Relaxed structures: Mg4CdS5

In Mg4CdS5, every Mg atom was replaced by Be, Zn or Hg. Each began in the structure of Mg4CdS5, and the atoms and the lattice relaxed within its symmetry.

Mg4CdS5 (I-4m2), relaxed in r2SCAN (our DFT code):
{"group": "I-4m2", "cell": {"a": 4.038, "c": 28.46}, "sites": [["Cd", "2a", 0, 0, 0], ["Mg", "4e", 0, 0, 0.2009], ["Mg", "4e", 0, 0, 0.3974], ["S", "2c", 0, 0.5, 0.25], ["S", "4f", 0, 0.5, 0.054], ["S", "4f", 0, 0.5, 0.6517]]}

Mg4CdS5 (I-4m2), relaxed in LDA (CP2K):
{"group": "I-4m2", "cell": {"a": 4.023, "c": 28.197}, "sites": [["Cd", "2a", 0, 0, 0], ["Mg", "4e", 0, 0, 0.2009], ["Mg", "4e", 0, 0, 0.3979], ["S", "2c", 0, 0.5, 0.25], ["S", "4f", 0, 0.5, 0.053], ["S", "4f", 0, 0.5, 0.6515]]}

Be4CdS5 (I-4m2), relaxed in r2SCAN (our DFT code):
{"group": "I-4m2", "cell": {"a": 3.536, "c": 26.029}, "sites": [["Be", "4e", 0, 0, 0.2043], ["Be", "4e", 0, 0, 0.3876], ["Cd", "2a", 0, 0, 0], ["S", "2c", 0, 0.5, 0.25], ["S", "4f", 0, 0.5, 0.0678], ["S", "4f", 0, 0.5, 0.6585]]}

Zn4CdS5 (I-4m2), relaxed in r2SCAN (our DFT code):
{"group": "I-4m2", "cell": {"a": 3.864, "c": 27.634}, "sites": [["Cd", "2a", 0, 0, 0], ["S", "2c", 0, 0.5, 0.25], ["S", "4f", 0, 0.5, 0.0585], ["S", "4f", 0, 0.5, 0.6542], ["Zn", "4e", 0, 0, 0.2021], ["Zn", "4e", 0, 0, 0.3938]]}

Hg4CdS5 (I-4m2), relaxed in r2SCAN (our DFT code):
{"group": "I-4m2", "cell": {"a": 4.191, "c": 29.507}, "sites": [["Cd", "2a", 0, 0, 0], ["Hg", "4e", 0, 0, 0.1998], ["Hg", "4e", 0, 0, 0.4007], ["S", "2c", 0, 0.5, 0.25], ["S", "4f", 0, 0.5, 0.049], ["S", "4f", 0, 0.5, 0.6495]]}

Hg4CdS5 (I-4m2), relaxed in LDA (CP2K):
{"group": "I-4m2", "cell": {"a": 4.127, "c": 29.016}, "sites": [["Cd", "2a", 0, 0, 0], ["Hg", "4e", 0, 0, 0.1998], ["Hg", "4e", 0, 0, 0.4004], ["S", "2c", 0, 0.5, 0.25], ["S", "4f", 0, 0.5, 0.0494], ["S", "4f", 0, 0.5, 0.6497]]}
